Relaxed structures: Pm-3m RuAl(110) on I4/mcm Hf2Ge(211)

7 cells of RuAl(110) on 2 of Hf2Ge(211), with [1-11] along [1-1-1]; the film is strained by +4.1% and −3.1% in the plane and −0.2% along its normal. The learned potential PET-MAD placed the film on the substrate, for up to three pairs of terminations. DFT then relaxed up to 6 Å on each side of the interface, with the rest of the substrate held and the rest of the film rigid, and the same atoms of each slab alone.

The interface (42 Al, 20 Ge, 40 Hf and 42 Ru atoms), relaxed in r2SCAN+rVV10:
144
Lattice="5.3415 0 0 2.422 16.5838 0 0 0 38.4" pbc="T T F"
Ge 4.646 1.463 7.222
Ge 3.186 9.755 7.222
Hf 1.855 5.146 7.717
Hf 5.737 13.438 7.717
Hf 4.417 7.273 7.979
Hf 2.957 15.565 7.979
Hf 1.877 1.94 8.087
Hf 5.759 10.232 8.087
Hf 4.424 3.979 8.408
Ge 1.787 7.856 8.443
Hf 2.964 12.271 8.408
Ge 5.669 16.148 8.443
Ge 5.814 5.925 9.935
Ge 4.354 14.216 9.935
Hf 4.656 1.394 10.142
Hf 3.196 9.686 10.142
Hf 1.859 3.535 10.468
Hf 5.741 11.827 10.468
Hf 3.136 6.423 10.604
Hf 7.018 14.715 10.604
Hf 1.835 0.246 10.903
Hf 5.717 8.538 10.903
Ge 4.529 4.028 11.205
Ge 3.069 12.319 11.205
Ge 3.235 2.13 12.472
Ge 1.775 10.422 12.472
Hf 5.944 5.916 12.715
Hf 4.484 14.208 12.715
Hf 3.152 8.032 13.024
Hf 7.034 16.324 13.024
Hf 0.564 2.624 13.202
Hf 4.446 10.916 13.202
Hf 3.114 4.74 13.511
Hf 6.995 13.032 13.511
Ge 1.941 0.235 13.755
Ge 5.823 8.527 13.755
Ge 3.058 14.933 15.033
Ge 4.512 6.62 15.078
Hf 3.341 2.116 15.299
Hf 1.873 10.41 15.282
Hf 5.886 4.224 15.624
Hf 4.446 12.564 15.577
Hf 1.836 7.129 15.797
Hf 5.727 15.424 15.751
Hf 4.402 9.254 16.023
Hf 0.525 0.959 16.062
Ge 7.121 13.037 16.243
Ge 3.222 4.721 16.34
Ge 5.805 11.143 17.621
Ge 1.892 2.772 17.661
Hf 3.152 14.86 17.88
Hf 4.472 6.652 17.964
Hf 1.773 8.719 18.242
Hf 3.221 0.383 18.285
Hf 3.102 11.763 18.282
Hf 4.59 3.313 18.398
Hf 5.771 13.796 18.494
Hf 1.754 5.422 18.582
Ge 4.418 9.352 18.659
Ge 0.492 0.748 18.829
Ru 6.114 11.031 20.265
Ru 2.795 13.361 20.36
Ru 4.541 15.763 20.44
Ru 4.154 1.619 20.596
Ru 0.588 4.007 20.613
Ru 2.569 6.418 20.732
Al 7.152 15.671 20.706
Ru 4.277 8.586 20.811
Al 1.529 1.634 20.91
Al 3.235 3.982 20.866
Al 5.246 6.346 20.858
Al 1.586 8.713 21.019
Al 3.446 10.967 20.953
Al 5.335 13.34 21.04
Ru 0.441 0.346 22.782
Al 3.115 0.372 22.778
Al 5.022 2.738 22.836
Ru 4.223 5.115 22.844
Al 5.243 9.861 22.848
Al 7.099 12.221 22.796
Al 3.633 14.588 22.777
Ru 6.328 14.601 22.841
Ru 2.356 2.756 22.86
Al 1.551 5.133 22.851
Ru 6.045 7.483 22.938
Ru 2.561 9.863 22.936
Ru 4.408 12.2 22.898
Al 3.377 7.475 22.96
Al 1.365 1.542 24.93
Ru 4.046 1.552 24.929
Ru 0.598 3.921 24.942
Ru 6.18 11.044 24.942
Ru 2.71 13.413 24.924
Ru 4.595 15.773 24.918
Al 7.278 15.783 24.946
Al 3.277 3.93 24.955
Ru 2.451 6.283 24.975
Al 5.111 6.282 24.979
Al 1.641 8.662 25
Ru 4.32 8.681 24.978
Al 3.506 11.045 25.002
Al 5.393 13.416 24.962
Al 3.107 0.375 27.041
Al 4.979 2.744 27.041
Al 1.51 5.113 27.041
Al 3.382 7.482 27.041
Al 5.254 9.852 27.041
Al 1.785 12.221 27.041
Al 3.657 14.59 27.041
Ru 0.437 0.375 27.054
Ru 2.309 2.744 27.054
Ru 4.181 5.113 27.054
Ru 6.053 7.482 27.054
Ru 2.584 9.851 27.054
Ru 4.456 12.22 27.054
Ru 6.328 14.589 27.054
Al 1.371 1.56 29.149
Ru 4.044 1.56 29.119
Ru 0.575 3.929 29.119
Al 3.243 3.929 29.149
Ru 2.447 6.298 29.119
Al 5.115 6.298 29.149
Al 1.646 8.667 29.149
Ru 4.319 8.668 29.119
Al 3.518 11.036 29.149
Ru 6.191 11.037 29.119
Ru 2.722 13.406 29.119
Al 5.39 13.405 29.149
Ru 4.594 15.775 29.119
Al 7.263 15.775 29.149
Ru 0.44 0.377 31.212
Al 3.108 0.378 31.179
Ru 2.312 2.747 31.212
Al 4.98 2.747 31.179
Al 1.51 5.116 31.179
Ru 4.184 5.116 31.212
Al 3.382 7.485 31.179
Ru 6.056 7.485 31.212
Ru 2.587 9.854 31.212
Al 5.255 9.854 31.179
Al 1.785 12.223 31.179
Ru 4.459 12.223 31.212
Al 3.657 14.592 31.179
Ru 6.331 14.592 31.212

The strained slab of Pm-3m RuAl(110) alone (42 Al and 42 Ru atoms), relaxed in r2SCAN+rVV10:
84
Lattice="5.3415 0 0 2.422 16.5838 0 0 0 24" pbc="T T F"
Al 1.365 1.565 6.811
Ru 4.035 1.567 6.78
Al 3.23 3.934 6.812
Ru 5.902 3.933 6.779
Ru 2.434 6.303 6.779
Al 5.105 6.302 6.811
Al 1.636 8.672 6.812
Ru 4.306 8.672 6.78
Al 3.505 11.041 6.811
Ru 6.177 11.04 6.779
Ru 2.712 13.412 6.78
Al 5.383 13.41 6.812
Ru 4.578 15.778 6.779
Al 7.247 15.779 6.811
Ru 0.424 0.38 8.881
Al 3.094 0.38 8.854
Ru 2.297 2.749 8.883
Al 4.968 2.75 8.856
Al 1.497 5.118 8.855
Ru 4.168 5.118 8.882
Al 3.37 7.487 8.855
Ru 6.04 7.487 8.882
Ru 2.571 9.856 8.883
Al 5.242 9.857 8.855
Ru 4.443 12.226 8.882
Al 7.114 12.225 8.854
Al 3.645 14.595 8.856
Ru 6.316 14.594 8.883
Ru 4.03 1.564 10.95
Ru 2.433 6.303 10.95
Ru 4.305 8.672 10.95
Ru 6.178 11.041 10.95
Ru 2.707 13.41 10.95
Al 1.359 1.564 10.956
Al 3.232 3.934 10.957
Ru 5.903 3.934 10.95
Al 5.104 6.303 10.956
Al 1.634 8.671 10.957
Al 3.507 11.041 10.956
Al 5.378 13.41 10.957
Ru 4.58 15.779 10.95
Al 7.251 15.779 10.957
Al 3.094 0.38 13.039
Al 4.966 2.749 13.039
Al 1.497 5.118 13.039
Al 3.369 7.487 13.039
Al 5.241 9.856 13.039
Al 7.113 12.225 13.039
Al 3.644 14.594 13.039
Ru 0.423 0.379 13.053
Ru 2.296 2.748 13.053
Ru 4.168 5.117 13.053
Ru 6.04 7.487 13.053
Ru 2.571 9.856 13.053
Ru 4.443 12.225 13.053
Ru 6.315 14.594 13.053
Al 1.358 1.565 15.148
Ru 4.031 1.565 15.117
Al 3.23 3.934 15.148
Ru 5.903 3.934 15.117
Ru 2.433 6.303 15.117
Al 5.102 6.303 15.148
Al 1.633 8.672 15.148
Ru 4.306 8.672 15.117
Al 3.505 11.041 15.148
Ru 6.178 11.041 15.117
Ru 2.708 13.41 15.117
Al 5.377 13.41 15.148
Ru 4.58 15.779 15.117
Al 7.249 15.779 15.148
Ru 0.426 0.382 17.21
Al 3.094 0.382 17.177
Ru 2.298 2.751 17.21
Al 4.966 2.751 17.177
Al 1.497 5.12 17.177
Ru 4.17 5.12 17.21
Al 3.369 7.49 17.177
Ru 6.043 7.489 17.21
Ru 2.573 9.858 17.21
Al 5.241 9.859 17.177
Ru 4.445 12.227 17.21
Al 7.114 12.228 17.177
Al 3.644 14.597 17.177
Ru 6.318 14.597 17.21
